Relaxed structures from a DFT study of Si2Cl6 adsorbed on Si-terminated hexagonal MoSi2(10-11)

They can include metastable forms and reference structures, such as a clean host or a free molecule. Learned potentials proposed many of the starting structures, and made any amorphous part.

A slab (Cl6Mo18Si44), relaxed in rev-vdW-DF2 with the first 27 atoms held:
68
Lattice="10.3614 0 0 -1.1248 10.3002 0 0 0 25" pbc="T T F"
Si 4.466 0.665 6
Si 9.451 2.389 6.018
Si 7.545 4.098 6
Si 2.169 5.822 6.018
Si 0.262 7.532 6
Si 5.248 9.255 6.018
Si 1.502 1.751 6.596
Si 4.58 5.184 6.596
Si 7.659 8.617 6.596
Si 7.383 1.099 7.139
Mo 5.476 2.832 7.148
Si 0.1 4.532 7.139
Mo 8.555 6.265 7.148
Si 3.179 7.965 7.139
Mo 1.273 9.699 7.148
Mo 9.818 0.487 7.717
Mo 2.536 3.92 7.717
Mo 5.614 7.354 7.717
Si 3.408 1.566 8.296
Mo 8.417 3.292 8.287
Si 6.487 4.999 8.296
Mo 1.134 6.726 8.287
Si -0.796 8.433 8.296
Mo 4.213 10.159 8.287
Si 0.491 2.657 8.839
Si 3.57 6.09 8.839
Si 6.649 9.524 8.839
Si 1.392 0.373 9.374
Si 6.364 2.106 9.43
Si 4.471 3.806 9.373
Si 9.443 5.539 9.43
Si 7.549 7.24 9.375
Si 2.161 8.971 9.431
Si 8.77 1.48 10.081
Si 1.486 4.915 10.085
Si 4.565 8.347 10.085
Mo 2.343 2.559 10.478
Mo 5.422 5.991 10.479
Mo 8.501 9.425 10.475
Si 4.274 0.841 10.592
Si 7.352 4.276 10.589
Si 0.071 7.706 10.592
Mo 6.705 0.191 11.175
Mo 9.781 3.626 11.173
Mo 2.5 7.058 11.183
Mo 5.259 3.055 11.614
Mo 8.338 6.488 11.617
Mo 1.056 9.921 11.616
Si 0.321 1.286 11.835
Si 3.396 4.714 11.832
Si 6.476 8.149 11.836
Si 7.659 2.406 12.222
Si 0.376 5.835 12.235
Si 3.457 9.272 12.233
Si 8.782 0.026 12.815
Si 3.222 1.741 12.829
Si 1.489 3.455 12.831
Si 6.305 5.17 12.83
Si 4.573 6.887 12.831
Si 9.386 8.603 12.821
Cl 5.962 0.784 15.479
Cl 8.88 3.146 15.539
Cl 0.609 0.589 16.076
Cl 6.824 8.469 16.125
Si 7.413 0.051 16.732
Si 9.274 1.523 16.739
Cl 9.594 2.193 18.648
Cl 5.523 10.237 18.628

A slab (Cl6Mo18Si44), relaxed in rev-vdW-DF2 with the first 27 atoms held:
68
Lattice="10.3614 0 0 -1.1248 10.3002 0 0 0 25" pbc="T T F"
Si 4.466 0.665 6
Si 9.451 2.389 6.018
Si 7.545 4.098 6
Si 2.169 5.822 6.018
Si 0.262 7.532 6
Si 5.248 9.255 6.018
Si 1.502 1.751 6.596
Si 4.58 5.184 6.596
Si 7.659 8.617 6.596
Si 7.383 1.099 7.139
Mo 5.476 2.832 7.148
Si 0.1 4.532 7.139
Mo 8.555 6.265 7.148
Si 3.179 7.965 7.139
Mo 1.273 9.699 7.148
Mo 9.818 0.487 7.717
Mo 2.536 3.92 7.717
Mo 5.614 7.354 7.717
Si 3.408 1.566 8.296
Mo 8.417 3.292 8.287
Si 6.487 4.999 8.296
Mo 1.134 6.726 8.287
Si -0.796 8.433 8.296
Mo 4.213 10.159 8.287
Si 0.491 2.657 8.839
Si 3.57 6.09 8.839
Si 6.649 9.524 8.839
Si 1.391 0.373 9.374
Si 6.364 2.104 9.431
Si 4.471 3.806 9.375
Si 9.443 5.539 9.43
Si 7.549 7.24 9.374
Si 2.161 8.973 9.43
Si 8.768 1.481 10.085
Si 1.486 4.914 10.084
Si 4.565 8.348 10.085
Mo 2.344 2.558 10.477
Mo 5.421 5.992 10.479
Mo 8.499 9.426 10.476
Si 4.274 0.841 10.593
Si 7.353 4.274 10.591
Si 0.071 7.707 10.591
Mo 6.704 0.191 11.181
Mo 9.782 3.624 11.174
Mo 2.5 7.059 11.174
Mo 5.259 3.056 11.617
Mo 8.339 6.488 11.615
Mo 1.055 9.921 11.615
Si 0.318 1.282 11.836
Si 3.398 4.718 11.835
Si 6.476 8.147 11.833
Si 7.659 2.406 12.231
Si 0.378 5.836 12.229
Si 3.456 9.27 12.233
Si 8.776 0.021 12.83
Si 3.221 1.74 12.83
Si 1.493 3.457 12.823
Si 6.307 5.175 12.828
Si 4.569 6.887 12.831
Si 9.382 8.607 12.821
Cl 9.172 3.936 15.432
Cl 1.517 7.62 15.377
Cl 8.13 7.007 16.258
Cl 2.502 4.64 16.512
Si 9.361 5.46 16.793
Si 1.23 6.212 16.841
Cl 8.835 4.766 18.646
Cl 1.619 7.055 18.666

A slab (Cl6Mo18Si44), relaxed in rev-vdW-DF2 with the first 27 atoms held:
68
Lattice="10.3614 0 0 -1.1248 10.3002 0 0 0 25" pbc="T T F"
Si 4.466 0.665 6
Si 9.451 2.389 6.018
Si 7.545 4.098 6
Si 2.169 5.822 6.018
Si 0.262 7.532 6
Si 5.248 9.255 6.018
Si 1.502 1.751 6.596
Si 4.58 5.184 6.596
Si 7.659 8.617 6.596
Si 7.383 1.099 7.139
Mo 5.476 2.832 7.148
Si 0.1 4.532 7.139
Mo 8.555 6.265 7.148
Si 3.179 7.965 7.139
Mo 1.273 9.699 7.148
Mo 9.818 0.487 7.717
Mo 2.536 3.92 7.717
Mo 5.614 7.354 7.717
Si 3.408 1.566 8.296
Mo 8.417 3.292 8.287
Si 6.487 4.999 8.296
Mo 1.134 6.726 8.287
Si -0.796 8.433 8.296
Mo 4.213 10.159 8.287
Si 0.491 2.657 8.839
Si 3.57 6.09 8.839
Si 6.649 9.524 8.839
Si 1.392 0.373 9.374
Si 6.364 2.106 9.43
Si 4.47 3.806 9.373
Si 9.443 5.54 9.43
Si 7.549 7.24 9.375
Si 2.161 8.971 9.431
Si 8.77 1.48 10.08
Si 1.486 4.915 10.085
Si 4.564 8.347 10.085
Mo 2.343 2.559 10.478
Mo 5.421 5.992 10.479
Mo 8.5 9.425 10.475
Si 4.273 0.841 10.592
Si 7.352 4.276 10.589
Si 0.07 7.707 10.592
Mo 6.704 0.191 11.175
Mo 9.781 3.626 11.173
Mo 2.5 7.058 11.183
Mo 5.258 3.055 11.614
Mo 8.338 6.488 11.617
Mo 1.055 9.921 11.616
Si 0.321 1.286 11.835
Si 3.396 4.714 11.832
Si 6.476 8.149 11.836
Si 7.658 2.405 12.221
Si 0.376 5.835 12.235
Si 3.457 9.273 12.233
Si 8.78 0.027 12.815
Si 3.221 1.742 12.828
Si 1.488 3.456 12.831
Si 6.304 5.169 12.83
Si 4.573 6.888 12.831
Si 9.385 8.604 12.822
Cl 5.918 0.838 15.465
Cl 8.797 3.244 15.525
Cl 0.554 0.71 16.062
Cl 6.804 8.556 16.162
Si 7.368 0.14 16.738
Si 9.214 1.631 16.73
Cl 6.593 0.048 18.631
Cl 9.537 2.314 18.634

A slab (Cl6Mo18Si44), relaxed in rev-vdW-DF2 with the first 27 atoms held:
68
Lattice="10.3614 0 0 -1.1248 10.3002 0 0 0 25" pbc="T T F"
Si 4.466 0.665 6
Si 9.451 2.389 6.018
Si 7.545 4.098 6
Si 2.169 5.822 6.018
Si 0.262 7.532 6
Si 5.248 9.255 6.018
Si 1.502 1.751 6.596
Si 4.58 5.184 6.596
Si 7.659 8.617 6.596
Si 7.383 1.099 7.139
Mo 5.476 2.832 7.148
Si 0.1 4.532 7.139
Mo 8.555 6.265 7.148
Si 3.179 7.965 7.139
Mo 1.273 9.699 7.148
Mo 9.818 0.487 7.717
Mo 2.536 3.92 7.717
Mo 5.614 7.354 7.717
Si 3.408 1.566 8.296
Mo 8.417 3.292 8.287
Si 6.487 4.999 8.296
Mo 1.134 6.726 8.287
Si -0.796 8.433 8.296
Mo 4.213 10.159 8.287
Si 0.491 2.657 8.839
Si 3.57 6.09 8.839
Si 6.649 9.524 8.839
Si 1.392 0.373 9.375
Si 6.364 2.106 9.43
Si 4.47 3.807 9.374
Si 9.443 5.539 9.43
Si 7.549 7.24 9.373
Si 2.16 8.971 9.431
Si 8.769 1.481 10.084
Si 1.486 4.915 10.085
Si 4.564 8.348 10.085
Mo 2.343 2.559 10.478
Mo 5.42 5.993 10.476
Mo 8.502 9.424 10.476
Si 4.274 0.841 10.592
Si 7.354 4.274 10.591
Si 0.071 7.707 10.592
Mo 6.704 0.191 11.174
Mo 9.783 3.625 11.175
Mo 2.5 7.058 11.181
Mo 5.261 3.055 11.616
Mo 8.338 6.488 11.614
Mo 1.055 9.923 11.617
Si 0.319 1.284 11.835
Si 3.398 4.714 11.834
Si 6.475 8.148 11.834
Si 7.661 2.403 12.231
Si 0.377 5.837 12.233
Si 3.456 9.274 12.232
Si 8.774 0.022 12.82
Si 3.228 1.742 12.829
Si 1.491 3.454 12.831
Si 6.303 5.173 12.822
Si 4.573 6.888 12.83
Si 9.379 8.608 12.829
Cl 8.863 4.343 15.387
Cl 6.156 0.608 15.452
Cl 9.905 1.306 16.303
Cl 5.177 3.673 16.352
Si 6.421 2.115 16.82
Si 8.657 2.858 16.787
Cl 9.156 3.6 18.628
Cl 5.971 1.403 18.686

A slab (Cl6Mo18Si44), relaxed in rev-vdW-DF2 with the first 27 atoms held:
68
Lattice="10.3614 0 0 -1.1248 10.3002 0 0 0 25" pbc="T T F"
Si 4.466 0.665 6
Si 9.451 2.389 6.018
Si 7.545 4.098 6
Si 2.169 5.822 6.018
Si 0.262 7.532 6
Si 5.248 9.255 6.018
Si 1.502 1.751 6.596
Si 4.58 5.184 6.596
Si 7.659 8.617 6.596
Si 7.383 1.099 7.139
Mo 5.476 2.832 7.148
Si 0.1 4.532 7.139
Mo 8.555 6.265 7.148
Si 3.179 7.965 7.139
Mo 1.273 9.699 7.148
Mo 9.818 0.487 7.717
Mo 2.536 3.92 7.717
Mo 5.614 7.354 7.717
Si 3.408 1.566 8.296
Mo 8.417 3.292 8.287
Si 6.487 4.999 8.296
Mo 1.134 6.726 8.287
Si -0.796 8.433 8.296
Mo 4.213 10.159 8.287
Si 0.491 2.657 8.839
Si 3.57 6.09 8.839
Si 6.649 9.524 8.839
Si 1.392 0.373 9.374
Si 6.364 2.106 9.43
Si 4.47 3.807 9.375
Si 9.443 5.538 9.431
Si 7.55 7.239 9.374
Si 2.161 8.972 9.43
Si 8.768 1.482 10.085
Si 1.486 4.914 10.085
Si 4.566 8.347 10.081
Mo 2.343 2.558 10.48
Mo 5.422 5.992 10.475
Mo 8.501 9.426 10.478
Si 4.273 0.842 10.589
Si 7.354 4.273 10.592
Si 0.07 7.707 10.592
Mo 6.702 0.192 11.173
Mo 9.783 3.625 11.183
Mo 2.501 7.058 11.175
Mo 5.259 3.054 11.617
Mo 8.338 6.488 11.616
Mo 1.055 9.921 11.614
Si 0.317 1.28 11.832
Si 3.397 4.715 11.837
Si 6.478 8.152 11.835
Si 7.659 2.401 12.235
Si 0.378 5.838 12.232
Si 3.455 9.272 12.222
Si 8.771 0.022 12.831
Si 3.226 1.736 12.83
Si 1.494 3.454 12.831
Si 6.307 5.169 12.821
Si 4.578 6.893 12.815
Si 9.381 8.608 12.829
Cl 1.768 7.49 15.482
Cl 4.582 9.986 15.539
Cl 3.865 4.966 16.144
Cl 6.777 7.511 16.05
Si 3.252 6.829 16.737
Si 5.051 8.376 16.73
Cl 2.497 6.696 18.636
Cl 5.361 9.055 18.637
